Relaxed point defects in Cu2HgSiSe2S2 (C2)

Each is one defect in a periodic cell, named by the atoms that it adds and removes. Nearby atoms may have rearranged, and its site needn't be the most stable one. Unless it was free, the lattice is the bulk crystal's, which may come from another functional.

S in place of one Cu atom (Cu11Hg6S13Se12Si6, atomic moments summing to 0.7 μB), loosely relaxed in HSE06:
48
Lattice="3.3774 -8.4078 4.9871 3.3774 8.4078 4.9871 -5.1453 0 9.9773" pbc="T T T"
S 1.012 0.17 1.782
Si -1.135 0.031 2.433
Cu 1.166 -2.87 3.61
Cu 1.217 3.031 3.82
Se -0.54 -1.225 4.262
Se 1.472 1.578 5.718
Se 1.359 -4.009 5.769
Cu -0.286 -0.021 6.36
S 3.855 -1.547 6.934
S -2.083 1.272 6.967
S 3.878 4.058 6.971
S 3.486 -6.458 7.117
Si 2.132 -2.665 7.472
Si -3.771 0.078 7.474
Si 2.17 2.89 7.47
S 0.397 -1.523 7.956
S 0.423 4.011 7.973
Cu -1.391 -2.849 8.584
Cu 4.498 -0.071 8.556
Cu -1.327 2.662 8.637
Se -3.022 -1.143 9.24
Se 2.845 1.595 9.226
Se 2.743 -3.924 9.283
Hg 0.777 -5.681 9.823
Hg 0.759 0.124 9.972
Hg 0.838 5.627 9.987
Se -1.108 -4.051 10.705
Se 4.782 -1.237 10.686
Se -1.252 1.559 10.806
Cu 3.107 -2.826 11.45
Cu 3.076 2.688 11.419
S 1.296 -1.535 11.944
S 1.312 4.046 11.981
Si -0.373 -2.747 12.443
Si -0.427 2.892 12.445
S -2.125 -1.678 12.913
S 3.752 1.103 12.915
S -2.11 4.116 12.948
Cu 1.906 -0.059 13.581
Se 0.397 -4.007 14.184
Se 0.268 1.624 14.22
Hg -1.818 -5.283 14.565
Hg -1.731 -0.016 14.778
Hg -1.661 5.717 14.925
Se 2.231 -1.204 15.711
Cu 0.516 -2.846 16.332
Cu 0.547 2.756 16.371
S 1.201 1.195 17.943

S in place of one Cu atom (Cu11Hg6S13Se12Si6, charge -1), loosely relaxed in HSE06:
48
Lattice="3.3774 -8.4078 4.9871 3.3774 8.4078 4.9871 -5.1453 0 9.9773" pbc="T T T"
S 0.352 1.213 2.158
Cu 1.049 2.84 3.642
Cu 1.13 -2.837 3.654
Se -0.684 -1.24 4.229
Hg 3.314 0.002 4.894
Hg 3.404 -5.769 5.089
Se 1.364 -4.148 5.686
Se 1.386 1.617 5.716
Cu -0.324 -0.029 6.31
S 3.757 -1.613 6.945
S -2.172 1.225 6.867
S 3.864 4.137 6.972
Si 2.05 -2.808 7.378
Si 2.154 2.945 7.427
Si 1.967 -8.266 7.528
S 0.26 -1.706 7.762
S 0.43 4.157 7.824
Cu -1.298 2.732 8.323
Cu 4.397 -0.02 8.467
Cu -1.668 -2.79 8.629
Se 2.744 1.615 9.124
Se 2.675 -3.985 9.224
Se -3.03 -0.926 9.375
Hg 0.682 -5.591 9.885
Hg 0.592 -0.81 10.038
Hg 0.747 5.542 10.009
Se -0.055 1.633 10.109
Se 4.718 -1.07 10.687
Se -1.182 -3.982 10.789
Cu 3.081 -2.728 11.253
Cu 2.888 2.74 11.314
S -1.805 1.753 11.462
S 1.079 4.036 12.093
S 1.257 -1.703 12.242
Si -0.473 -8.333 12.494
Si -0.49 -2.875 12.674
Si -0.711 3.007 12.758
S 3.556 1.239 12.941
S -2.172 -1.648 12.979
S -2.312 4.289 13.286
Cu 1.811 -0.03 13.71
Se 0.299 -4.236 14.331
Se 0.174 1.657 14.381
Hg -1.612 5.964 15.157
Se 2.15 -1.26 15.781
Cu 0.442 -2.925 16.419
Cu 0.521 2.805 16.47
S 1.154 1.207 17.958

One interstitial S atom (Cu12Hg6S13Se12Si6, charge -2), loosely relaxed in r2SCAN:
49
Lattice="3.3774 -8.4078 4.9871 3.3774 8.4078 4.9871 -5.1453 0 9.9773" pbc="T T T"
S 0.374 1.32 1.989
Cu 1.079 -3.027 3.623
Cu 1.12 2.766 3.603
Se -0.43 -1.124 4.17
Se 1.461 1.473 5.603
Se 1.325 -4.048 5.749
Cu -0.347 0.024 6.336
S 3.878 4.012 6.938
S 3.894 -1.6 7.034
S -2.104 1.29 7.056
Si 2.048 2.921 7.268
Si 2.064 -8.297 7.42
Si 2.093 -2.684 7.436
S 0.336 4.066 7.366
S 0.395 -1.46 7.902
Cu 4.421 0.069 8.509
Cu -1.365 2.807 8.597
Cu -1.415 -2.579 8.658
Se 2.756 -4.001 9.167
Se 2.727 1.665 9.151
Se -3.191 -1.129 9.297
Hg 0.744 -5.615 9.933
Hg 0.657 0.183 9.958
Hg 1.236 5.638 10.021
S -0.101 3.702 10.285
Se 4.789 -1.135 10.601
Se -1.144 -3.918 10.766
Se -1.429 1.261 11.016
Cu 2.971 -2.595 11.138
Cu 2.995 2.704 11.319
Cu -3.161 -0.225 11.62
S 1.23 -1.475 12.024
Si -0.324 2.998 12.301
Si -0.499 -8.271 12.476
Si -0.477 -2.678 12.522
S 1.647 3.833 12.738
S 3.681 1.162 12.914
S -2.198 3.994 12.943
S -2.307 -1.694 13.051
Cu 1.882 -0.059 13.69
Se 0.272 -3.958 14.246
Se 0.212 1.576 14.242
Hg -1.754 -5.479 14.864
Hg -1.602 -0.056 14.942
Hg -1.775 5.561 14.886
Se 2.264 -1.197 15.768
Cu 0.576 2.774 16.273
Cu 0.573 -2.853 16.398
S 1.131 1.308 17.917

One interstitial S atom (Cu12Hg6S13Se12Si6), loosely relaxed in r2SCAN:
49
Lattice="3.3774 -8.4078 4.9871 3.3774 8.4078 4.9871 -5.1453 0 9.9773" pbc="T T T"
S 0.379 1.244 2.169
Cu 1.069 -2.849 3.678
Cu 1.056 2.87 3.651
Se -0.658 -1.212 4.259
Hg 3.32 0.093 5.07
Hg 3.425 5.909 5.183
Se 1.361 -4.13 5.695
Se 1.33 1.681 5.728
Cu -0.344 0.023 6.308
S -2.141 1.279 6.945
S 3.807 -1.6 6.986
S 3.9 4.149 6.984
Si 2.062 -2.778 7.387
Si 2.146 3.016 7.431
S 0.24 -1.684 7.68
S 0.428 4.251 7.812
Cu -1.224 2.786 8.343
Cu 4.389 0.017 8.462
Cu -1.545 -2.813 8.671
Se 2.78 1.676 9.138
Se 2.703 -3.949 9.249
Se -3.056 -1.023 9.345
Hg 0.709 -5.571 9.923
Hg 0.487 -0.851 9.982
Se 0.119 1.65 10.026
Hg 0.754 5.565 10.057
Se 4.68 -1.028 10.658
Se -1.22 -3.966 10.795
Cu 3.065 -2.681 11.255
S -1.756 1.862 11.325
Cu 2.916 2.774 11.349
Cu -2.903 -0.088 11.62
S 1.122 4.061 12.133
S 1.258 -1.632 12.216
Si -0.485 -8.262 12.501
Si 5.349 0.13 12.519
Si -0.481 -2.81 12.648
Si -0.694 3.023 12.75
S 3.581 1.273 12.935
S -2.222 -1.632 13.112
S -2.332 4.297 13.235
Cu 1.861 -0.021 13.677
Se 0.34 -4.145 14.318
Se 0.199 1.645 14.35
Hg -1.713 -5.662 15.037
Se 2.145 -1.198 15.773
Cu 0.475 -2.881 16.4
Cu 0.506 2.79 16.435
S 1.122 1.253 17.967

One interstitial S atom (Cu12Hg6S13Se12Si6, charge +2), loosely relaxed in r2SCAN:
49
Lattice="3.3774 -8.4078 4.9871 3.3774 8.4078 4.9871 -5.1453 0 9.9773" pbc="T T T"
S 0.461 1.27 2.14
Cu 1.175 -2.786 3.57
Cu 1.154 2.763 3.698
Se -0.494 -1.159 4.312
Hg 3.414 5.714 5.063
Hg 2.807 -5.981 5.182
Se 1.305 -3.919 5.723
Se 1.461 1.558 5.739
Cu -0.305 0.038 6.429
S 3.937 -1.583 6.995
S 3.933 4.08 7.016
S -2.041 1.379 7.075
Si 2.208 2.89 7.446
Si 2.154 -2.702 7.49
Si 2.088 -8.317 7.554
S 0.413 -1.511 7.937
S 0.468 4.056 7.89
Cu -1.435 -2.753 8.382
Cu 4.559 -0.065 8.561
Cu -1.166 2.678 8.744
Se -3.105 -1.148 9.206
Se 2.894 1.602 9.233
Se 2.859 -3.98 9.253
Hg 0.834 -5.527 9.978
Hg 0.916 0.021 9.966
Hg 0.91 5.676 9.952
Se -1.216 -3.903 10.492
Se 4.757 -1.161 10.745
Se -1.148 1.49 10.814
Cu -2.996 0.041 11.28
Cu 3.089 -2.839 11.368
Cu 3.062 2.732 11.376
S 1.257 4.032 11.94
S 1.304 -1.556 12.01
Si -0.577 -2.532 12.201
Si -0.424 -8.188 12.512
Si -0.457 2.89 12.524
S -2.296 -1.426 12.808
S 3.721 1.262 12.979
S -2.194 4.01 13.104
Cu 1.908 -0.003 13.548
Se -0.552 -3.96 13.997
Se 0.278 1.614 14.269
S 1.417 -3.866 14.751
Hg -1.701 -0.034 14.936
Se 2.292 -1.043 15.704
Cu 0.581 2.857 16.316
Cu 0.759 -2.723 16.598
S 1.135 1.304 17.879

One interstitial S atom (Cu12Hg6S13Se12Si6, charge -1, atomic moments summing to 0.8 μB), loosely relaxed in r2SCAN:
49
Lattice="3.3774 -8.4078 4.9871 3.3774 8.4078 4.9871 -5.1453 0 9.9773" pbc="T T T"
S 0.394 1.306 1.993
Cu 1.076 -2.989 3.597
Cu 1.12 2.76 3.6
Se -0.441 -1.129 4.178
Se 1.474 1.466 5.601
Se 1.341 -4.028 5.728
Cu -0.335 0.032 6.342
S 3.827 4.017 6.944
S 3.885 -1.567 7.024
S -2.103 1.282 7.076
Si 2.035 2.876 7.31
Si 2.068 -8.286 7.428
Si 2.105 -2.682 7.429
S 0.258 3.971 7.406
S 0.404 -1.463 7.9
Cu 4.427 0.063 8.53
Cu -1.362 -2.58 8.752
Cu -1.305 2.683 8.767
Se 2.789 -3.99 9.165
Se 2.753 1.674 9.193
Se -3.221 -1.169 9.277
Hg 0.805 -5.586 9.962
Hg 0.744 0.112 9.974
Hg 1.075 5.801 10.003
S 0.008 3.683 10.282
Se 4.774 -1.146 10.628
Se -1.15 -3.959 10.757
Se -1.413 1.263 10.908
Cu 2.999 -2.65 11.182
Cu 3.058 2.737 11.4
Cu -3.143 -0.234 11.538
S 1.245 -1.505 12.021
Si -0.352 3.011 12.299
Si -0.515 -8.262 12.495
Si -0.468 -2.704 12.51
S 1.595 3.972 12.613
S -2.22 4.001 12.898
S -2.285 -1.686 13.015
S 3.693 1.187 12.952
Cu 1.888 -0.056 13.648
Se 0.22 1.594 14.177
Se 0.284 -3.971 14.25
Hg -1.754 -5.494 14.883
Hg -1.611 -0.049 14.917
Hg -1.816 5.543 14.876
Se 2.206 -1.159 15.763
Cu 0.501 2.772 16.25
Cu 0.536 -2.835 16.38
S 1.115 1.321 17.907

One interstitial S atom (Cu12Hg6S13Se12Si6, charge +1, atomic moments summing to 0.8 μB), loosely relaxed in r2SCAN:
49
Lattice="3.3774 -8.4078 4.9871 3.3774 8.4078 4.9871 -5.1453 0 9.9773" pbc="T T T"
S 1.408 1.154 2.629
Cu 1.098 -2.779 3.536
Cu 1.489 3.03 3.883
Se -0.594 -1.127 4.188
Hg 3.282 -0.023 5.049
Hg 3.428 5.769 5.15
Se 1.248 -3.94 5.69
Se 1.354 1.648 5.849
Cu -0.349 -0.049 6.363
S 3.003 -6.853 6.778
S 3.832 -1.6 7.009
S -2.115 1.264 6.997
S 3.856 4.048 7.027
Si 2.079 -2.738 7.471
Si 2.101 2.934 7.571
S 0.354 -1.543 7.939
S 0.362 4.094 8.02
Cu -1.42 2.784 8.52
Cu -1.427 -2.801 8.624
Cu 4.436 -0.096 8.583
Se 2.797 -4.086 9.206
Se -3.097 -1.151 9.269
Se 2.869 1.619 9.279
Hg 0.772 -5.675 9.863
Hg 0.905 -0.027 9.965
Hg 0.872 5.662 10.056
Se -1.011 1.728 10.635
Se -1.189 -4.055 10.692
Se 4.58 -1.316 10.675
Cu 2.985 -2.996 11.347
Cu -2.405 -0.068 11.279
Cu 3.061 2.73 11.403
S 1.271 -1.613 11.979
S 1.351 4.079 12.057
Si -0.438 -2.781 12.444
Si -0.476 -8.293 12.469
Si 5.101 -0.002 12.463
Si -0.425 2.971 12.49
S -2.163 -1.627 12.936
S 3.38 1.131 12.97
S -2.052 4.277 12.951
Cu 1.638 -0.136 13.638
Se 0.295 -4.019 14.238
Se 0.107 1.611 14.252
Hg -1.979 -5.253 14.443
Se 2.188 -1.209 15.721
Cu 0.48 -2.819 16.316
Cu 0.487 2.758 16.353
S 1.078 1.173 17.883

One interstitial S atom (Cu12Hg6S13Se12Si6, charge +2), loosely relaxed in HSE06:
49
Lattice="3.3774 -8.4078 4.9871 3.3774 8.4078 4.9871 -5.1453 0 9.9773" pbc="T T T"
S 0.435 1.259 2.119
Cu 1.16 -2.782 3.562
Cu 1.145 2.764 3.686
Se -0.501 -1.146 4.303
Hg 3.413 5.71 5.076
Hg 2.795 -5.977 5.18
Se 1.327 -3.921 5.726
Se 1.459 1.561 5.749
Cu -0.312 0.041 6.438
S 3.902 -1.574 6.97
S -2.095 1.359 7.044
S 3.897 4.074 7.004
Si 2.192 2.88 7.45
Si 2.149 -2.704 7.491
Si 2.083 -8.325 7.551
S 0.467 4.061 7.923
S 0.431 -1.517 7.952
Cu -1.431 -2.757 8.405
Cu 4.541 -0.065 8.558
Cu -1.18 2.665 8.715
Se 2.846 -3.981 9.239
Se -3.125 -1.167 9.204
Se 2.879 1.612 9.229
Hg 0.919 0.036 9.943
Hg 0.841 -5.517 9.963
Hg 0.963 5.67 9.966
Se -1.195 -3.923 10.535
Se 4.771 -1.166 10.754
Se -1.133 1.52 10.804
Cu -2.985 0.044 11.281
Cu 3.095 -2.84 11.365
Cu 3.068 2.734 11.391
S 1.252 4.038 11.937
S 1.298 -1.539 11.976
Si -0.562 -2.516 12.181
Si -0.446 -8.224 12.517
Si -0.457 2.907 12.522
S -2.26 -1.434 12.837
S 3.745 1.261 13.002
S -2.182 4.019 13.109
Cu 1.915 -0.005 13.545
Se -0.498 -3.957 14.001
Se 0.268 1.612 14.243
S 1.453 -3.854 14.765
Hg -1.706 0.004 14.943
Se 2.304 -1.092 15.7
Cu 0.566 2.851 16.32
Cu 0.742 -2.708 16.614
S 1.149 1.3 17.898

One interstitial S atom (Cu12Hg6S13Se12Si6, charge +1, atomic moments summing to 0.8 μB), loosely relaxed in HSE06:
49
Lattice="3.3774 -8.4078 4.9871 3.3774 8.4078 4.9871 -5.1453 0 9.9773" pbc="T T T"
S 1.404 1.151 2.647
Cu 1.1 -2.767 3.531
Cu 1.473 3.049 3.899
Se -0.61 -1.15 4.191
Hg 3.298 -0.012 5.055
Hg 3.427 5.761 5.141
Se 1.266 -3.943 5.694
Se 1.367 1.631 5.84
Cu -0.354 -0.053 6.372
S 3.029 -6.882 6.8
S 3.818 -1.6 6.993
S -2.137 1.267 6.984
S 3.832 4.054 7.015
Si 2.074 -2.733 7.465
Si 2.097 2.929 7.558
S 0.369 -1.545 7.963
S 0.379 4.091 8.028
Cu -1.43 2.787 8.522
Cu -1.435 -2.805 8.627
Cu 4.445 -0.092 8.583
Se 2.763 -4.092 9.177
Se -3.124 -1.154 9.25
Se 2.853 1.618 9.263
Hg 0.758 -5.663 9.874
Hg 0.916 -0.012 9.967
Hg 0.852 5.655 10.051
Se -1.184 -4.053 10.705
Se 4.605 -1.323 10.684
Se -0.999 1.723 10.656
Cu 2.98 -3 11.335
Cu -2.416 -0.06 11.26
Cu 3.064 2.73 11.407
S 1.255 -1.606 11.956
S 1.328 4.078 12.033
Si -0.448 -2.767 12.433
Si -0.478 -8.291 12.467
Si 5.114 -0.035 12.475
Si -0.428 2.967 12.498
S -2.151 -1.601 12.95
S 3.429 1.134 12.986
S -2.037 4.272 12.965
Cu 1.655 -0.135 13.636
Se 0.274 -4.004 14.207
Se 0.105 1.605 14.243
Hg -1.969 -5.251 14.468
Se 2.21 -1.208 15.731
Cu 0.485 -2.822 16.311
Cu 0.479 2.761 16.349
S 1.101 1.188 17.903

One interstitial S atom (Cu12Hg6S13Se12Si6), relaxed in HSE06:
49
Lattice="3.3774 -8.4078 4.9871 3.3774 8.4078 4.9871 -5.1453 0 9.9773" pbc="T T T"
S 0.368 1.249 2.14
Cu 1.049 2.874 3.641
Cu 1.068 -2.837 3.676
Se -0.677 -1.208 4.25
Hg 3.42 -5.666 5.053
Hg 3.323 0.096 5.076
Hg 3.425 5.91 5.177
Se 1.371 -4.141 5.699
Se 1.354 1.684 5.732
Cu -0.337 0.03 6.316
S -2.166 1.273 6.92
S 3.779 -1.603 6.976
S 3.882 4.153 6.969
Si 2.059 -2.793 7.384
Si 2.146 3.01 7.434
Si 1.98 -8.274 7.535
S 0.258 -1.689 7.708
S 0.447 4.245 7.84
Cu -1.24 2.784 8.33
Cu 4.388 0.016 8.466
Cu -1.559 -2.823 8.661
Se 2.764 1.673 9.118
Se 2.678 -3.961 9.233
Se -3.072 -1.033 9.332
Hg 0.704 -5.566 9.925
Hg 0.532 -0.824 9.986
Hg 0.746 5.581 10.047
Se 0.114 1.668 10.063
Se 4.706 -1.033 10.682
Se -1.198 -3.966 10.807
Cu 3.072 -2.692 11.258
S -1.755 1.898 11.305
Cu 2.912 2.76 11.342
Cu -2.898 -0.08 11.617
S 1.1 4.056 12.101
S 1.242 -1.636 12.204
Si -0.483 -8.27 12.504
Si -0.479 -2.818 12.649
Si -0.688 3.028 12.753
S 3.604 1.272 12.958
S -2.193 -1.628 13.121
S -2.314 4.291 13.243
Cu 1.857 -0.012 13.688
Se 0.315 -4.161 14.31
Se 0.177 1.649 14.349
Se 2.163 -1.205 15.794
Cu 0.47 -2.879 16.402
Cu 0.512 2.793 16.449
S 1.147 1.245 17.986

One interstitial S atom (Cu12Hg6S13Se12Si6, charge -1, atomic moments summing to 0.8 μB), relaxed in HSE06:
49
Lattice="3.3774 -8.4078 4.9871 3.3774 8.4078 4.9871 -5.1453 0 9.9773" pbc="T T T"
S 0.385 1.301 1.979
Cu 1.071 -2.993 3.575
Cu 1.121 2.754 3.61
Se -0.459 -1.136 4.172
Se 1.485 1.45 5.617
Se 1.361 -4.025 5.729
Cu -0.344 0.036 6.356
S 3.804 4.007 6.911
S 3.868 -1.569 7.004
S -2.133 1.299 7.055
Si 2.036 2.86 7.306
Si 2.072 -8.293 7.427
Si 2.107 -2.69 7.427
S 0.268 3.945 7.434
S 0.429 -1.467 7.918
Cu 4.424 0.065 8.532
Cu -1.372 -2.56 8.747
Cu -1.303 2.673 8.759
Se 2.777 -3.988 9.165
Se 2.726 1.677 9.18
Se -3.239 -1.157 9.271
Hg 0.801 -5.565 9.954
Hg 0.752 0.105 9.973
Hg 1.052 5.814 9.997
S 0.001 3.686 10.28
Se 4.79 -1.155 10.643
Se -1.144 -3.968 10.754
Se -1.375 1.281 10.9
Cu 2.999 -2.654 11.206
Cu 3.055 2.749 11.397
Cu -3.122 -0.226 11.537
S 1.221 -1.51 12.017
Si -0.361 3.01 12.298
Si -0.517 -8.257 12.504
Si -0.465 -2.726 12.511
S 1.562 3.966 12.609
S -2.201 3.999 12.921
S -2.258 -1.692 13.026
S 3.727 1.2 12.967
Cu 1.897 -0.04 13.642
Se 0.199 1.593 14.149
Se 0.277 -3.988 14.25
Hg -1.756 -5.49 14.895
Hg -1.611 -0.045 14.908
Hg -1.811 5.56 14.873
Se 2.224 -1.145 15.775
Cu 0.502 2.758 16.242
Cu 0.551 -2.829 16.39
S 1.134 1.327 17.935

One interstitial S atom (Cu12Hg6S13Se12Si6, charge -2), loosely relaxed in HSE06:
49
Lattice="3.3774 -8.4078 4.9871 3.3774 8.4078 4.9871 -5.1453 0 9.9773" pbc="T T T"
S 0.371 1.309 1.989
Cu 1.062 -3.026 3.597
Cu 1.129 2.764 3.618
Se -0.451 -1.132 4.17
Se 1.477 1.455 5.623
Se 1.348 -4.05 5.742
Cu -0.353 0.03 6.353
S 3.863 3.995 6.904
S 3.865 -1.601 7.019
S -2.138 1.298 7.029
Si 2.053 2.907 7.268
Si 2.067 -8.304 7.421
Si 2.089 -2.7 7.431
S 0.365 4.07 7.381
S 0.425 -1.461 7.923
Cu 4.413 0.071 8.513
Cu -1.421 -2.568 8.634
Cu -1.365 2.826 8.552
Se 2.698 1.669 9.137
Se 2.737 -4.007 9.163
Se -3.2 -1.121 9.291
Hg 0.734 -5.593 9.931
Hg 0.651 0.198 9.955
Hg 1.184 5.655 9.962
S -0.114 3.713 10.285
Se 4.815 -1.144 10.617
Se -1.143 -3.919 10.753
Se -1.399 1.274 11.035
Cu 2.96 -2.586 11.135
Cu 3.004 2.712 11.317
Cu -3.148 -0.234 11.619
S 1.196 -1.484 12.022
Si -0.324 2.998 12.302
Si -0.504 -8.268 12.489
Si -0.48 -2.704 12.528
S 1.63 3.81 12.749
S 3.71 1.171 12.935
S -2.174 3.999 12.961
S -2.284 -1.703 13.073
Cu 1.891 -0.058 13.689
Se 0.205 1.572 14.226
Se 0.267 -3.97 14.252
Hg -1.74 -5.483 14.883
Hg -1.597 -0.049 14.94
Hg -1.759 5.575 14.885
Se 2.281 -1.19 15.793
Cu 0.583 2.76 16.268
Cu 0.583 -2.838 16.412
S 1.147 1.312 17.952

One Se vacancy (Cu12Hg6S12Se11Si6, charge +2), loosely relaxed in r2SCAN:
47
Lattice="3.3774 -8.4078 4.9871 3.3774 8.4078 4.9871 -5.1453 0 9.9773" pbc="T T T"
S 0.437 1.289 1.96
Cu 1.147 -2.923 3.539
Cu 1.5 2.377 3.566
Se -0.546 -1.228 4.189
Hg 3.317 5.64 4.988
Se 1.3 -3.982 5.713
Se 1.294 1.594 5.756
Cu -0.093 -0.369 6.406
Si 1.795 -2.128 6.863
S 3.877 4.031 6.933
S 3.8 -1.507 6.953
S -1.986 1.049 7.067
Si 2.094 -8.278 7.465
Si -3.846 0.031 7.543
Si 2.128 2.927 7.456
S 0.329 3.98 7.967
S 0.323 -1.605 8.242
Cu 4.495 -0.014 8.495
Cu -1.564 -2.854 8.577
Cu -1.457 2.668 8.562
Se 2.907 1.657 9.214
Se -3.164 -1.218 9.33
Hg 0.717 5.703 9.917
Hg 0.9 0.26 10.12
Hg 0.521 -5.905 10.203
Se -1.12 -3.975 10.67
Se 4.697 -1.164 10.689
Se -1.248 1.621 10.739
Cu -2.903 -0.021 11.437
Cu 2.957 2.753 11.358
Cu 3.22 -2.573 11.896
S 1.232 4.106 11.944
S 1.282 -1.493 12.003
Si -0.437 -2.688 12.473
Si -0.511 2.969 12.455
S -2.227 -1.6 12.936
S 3.738 1.324 12.939
S -2.309 4.068 12.94
Cu 1.969 0.001 13.585
Se 0.295 -4.02 14.184
Se 0.293 1.68 14.198
Hg -1.767 0.182 14.788
Hg -1.753 -5.49 14.916
Se 2.109 -1.183 15.728
Cu 0.412 -2.874 16.301
Cu 0.577 2.768 16.34
S 1.191 1.26 17.933

One Se vacancy (Cu12Hg6S12Se11Si6), loosely relaxed in r2SCAN:
47
Lattice="3.3774 -8.4078 4.9871 3.3774 8.4078 4.9871 -5.1453 0 9.9773" pbc="T T T"
S 0.387 1.231 1.996
Cu 1.061 -2.846 3.515
Cu 1.195 2.525 3.642
Se -0.608 -1.225 4.236
Hg 3.365 5.622 4.999
Se 1.293 -4.013 5.673
Se 1.288 1.535 5.772
Cu -0.507 -0.065 6.382
S -2.222 1.291 6.929
S 3.872 3.987 6.975
S 3.765 -1.619 7.059
Si 1.957 -2.689 7.399
Si 2.097 2.885 7.477
S 0.234 -1.559 7.937
S 0.304 3.981 7.969
Cu 4.42 -0.051 8.565
Cu -1.561 2.714 8.551
Cu -1.47 -2.942 8.707
Se -3.151 -1.241 9.258
Se 2.781 1.612 9.265
Hg 2.317 -4.323 9.427
Hg 0.761 0.026 9.966
Hg 0.749 5.629 10.023
Se -0.86 -4.155 10.689
Se 4.692 -1.22 10.698
Se -1.256 1.597 10.714
Cu -2.951 -0.042 11.361
Cu 3.032 2.733 11.456
Cu 3.096 -2.708 11.701
S 1.242 -1.495 12.028
S 1.212 4.037 12.031
Si -0.494 -2.748 12.41
Si -0.472 -8.314 12.477
Si 5.354 0.115 12.493
Si -0.535 2.872 12.491
S -2.261 -1.596 12.904
S -2.33 3.999 12.977
S 3.76 1.342 13.087
Cu 1.967 0.019 13.599
Se 0.224 -3.98 14.238
Se 0.216 1.607 14.262
Hg -1.785 -5.58 14.894
Hg -1.793 0.008 14.907
Se 2.107 -1.219 15.724
Cu 0.672 2.805 16.342
Cu 0.43 -2.871 16.388
S 1.098 1.197 17.931

One Se vacancy (Cu12Hg6S12Se11Si6, charge -2), loosely relaxed in r2SCAN:
47
Lattice="3.3774 -8.4078 4.9871 3.3774 8.4078 4.9871 -5.1453 0 9.9773" pbc="T T T"
S 0.4 1.28 1.952
Cu 1.078 -2.822 3.518
Cu 1.228 2.517 3.639
Se -0.584 -1.158 4.177
Hg 3.253 -5.497 4.896
Hg 3.343 5.633 4.982
Se 1.223 -3.984 5.627
Se 1.346 1.52 5.775
Cu -0.537 -0.019 6.334
S -2.259 1.332 6.906
S 3.735 -1.653 7.043
S 3.832 4.019 6.967
Si 1.988 -8.24 7.469
Si 2.076 2.889 7.485
Si 1.966 -2.861 7.574
S 0.186 -1.56 7.834
S 0.346 4.024 8.087
Cu 4.407 -0.083 8.54
Cu -1.544 2.735 8.536
Cu -1.466 -2.917 8.708
Se -3.184 -1.221 9.239
Se 2.757 1.579 9.25
Hg 2.553 -4.418 9.757
Hg 0.706 -0.075 9.843
Hg 0.872 5.647 10.111
Se -0.937 -4.144 10.695
Se 4.689 -1.216 10.703
Se -1.232 1.597 10.696
Cu -2.946 -0.023 11.348
Cu 3.055 2.713 11.403
Cu 3.101 -2.725 11.715
S 1.233 -1.495 12.013
S 1.239 3.993 12.084
Si -0.513 -2.736 12.388
Si -0.491 -8.285 12.455
Si -0.523 2.86 12.485
S -2.25 -1.566 12.886
S -2.317 3.991 12.948
S 3.747 1.348 13.063
Cu 1.984 -0.002 13.589
Se 0.204 -3.975 14.216
Se 0.215 1.595 14.241
Hg -1.712 -0.063 15.041
Se 2.133 -1.23 15.72
Cu 0.585 2.82 16.335
Cu 0.4 -2.872 16.374
S 1.074 1.208 17.918

One Se vacancy (Cu12Hg6S12Se11Si6, charge -1, atomic moments summing to 0.6 μB), loosely relaxed in r2SCAN:
47
Lattice="3.3774 -8.4078 4.9871 3.3774 8.4078 4.9871 -5.1453 0 9.9773" pbc="T T T"
S 0.386 1.244 1.984
Cu 1.071 -2.842 3.521
Cu 1.229 2.517 3.635
Se -0.601 -1.204 4.218
Hg 3.307 -5.545 4.92
Hg 3.355 5.628 4.996
Se 1.266 -4.001 5.654
Se 1.321 1.53 5.775
Cu -0.514 -0.037 6.358
S -2.24 1.31 6.922
S 3.749 -1.615 7.028
S 3.854 3.996 6.973
Si 1.964 -2.756 7.48
Si 2.089 2.882 7.488
S 0.207 -1.554 7.89
S 0.326 3.996 8.036
Cu -1.555 2.723 8.548
Cu 4.409 -0.07 8.552
Cu -1.472 -2.93 8.702
Se -3.166 -1.231 9.248
Se 2.767 1.59 9.261
Hg 2.515 -4.311 9.558
Hg 0.733 -0.031 9.908
Hg 0.788 5.647 10.061
Se -0.898 -4.141 10.689
Se 4.684 -1.22 10.701
Se -1.246 1.592 10.704
Cu -2.954 -0.034 11.351
Cu 3.036 2.73 11.424
Cu 3.09 -2.741 11.689
S 1.233 -1.507 12.023
S 1.217 4.021 12.046
Si -0.513 -2.749 12.403
Si -0.481 -8.298 12.469
Si 5.351 0.129 12.483
Si -0.529 2.86 12.487
S -2.261 -1.577 12.896
S -2.317 3.999 12.959
S 3.746 1.34 13.065
Cu 1.967 0.007 13.588
Se 0.212 -3.98 14.233
Se 0.216 1.607 14.266
Hg -1.761 -0.028 14.963
Se 2.109 -1.219 15.722
Cu 0.408 -2.868 16.381
Cu 0.651 2.816 16.358
S 1.086 1.197 17.937

One Se vacancy (Cu12Hg6S12Se11Si6, charge +1, atomic moments summing to 0.7 μB), loosely relaxed in r2SCAN:
47
Lattice="3.3774 -8.4078 4.9871 3.3774 8.4078 4.9871 -5.1453 0 9.9773" pbc="T T T"
S 0.437 1.254 1.934
Cu 1.524 2.339 3.517
Cu 1.161 -2.946 3.596
Se -0.555 -1.223 4.196
Hg 3.307 5.64 4.98
Se 1.347 -4.011 5.748
Se 1.279 1.664 5.735
Cu -0.106 -0.285 6.42
Si 1.815 -1.922 6.597
S 3.876 4.05 6.941
S 3.909 -1.583 7.035
S -2.002 1.079 7.076
Si 2.098 -8.312 7.456
Si -3.843 0.04 7.547
Si 2.128 2.942 7.452
S 0.332 3.997 7.978
S 0.35 -1.684 8.172
Cu 4.487 0.013 8.491
Cu -1.558 -2.87 8.557
Cu -1.435 2.659 8.589
Se 2.88 1.664 9.215
Se -3.159 -1.233 9.318
Hg 0.847 0.138 9.901
Hg 0.743 5.692 9.934
Hg 0.509 -5.927 10.161
Se -1.115 -3.977 10.669
Se 4.683 -1.171 10.677
Se -1.205 1.579 10.739
Cu -2.883 -0.031 11.435
Cu 2.991 2.77 11.358
Cu 3.197 -2.563 11.904
S 1.265 -1.477 11.981
S 1.239 4.07 11.951
Si -0.424 -2.693 12.478
Si -0.483 2.913 12.463
S -2.22 -1.618 12.923
S 3.737 1.297 12.916
S -2.266 4.028 12.936
Cu 1.958 -0.003 13.583
Se 0.337 -4.022 14.185
Se 0.262 1.636 14.232
Hg -1.758 -5.448 14.906
Hg -1.762 0.088 14.93
Se 2.141 -1.18 15.727
Cu 0.478 -2.902 16.316
Cu 0.577 2.781 16.35
S 1.198 1.264 17.944
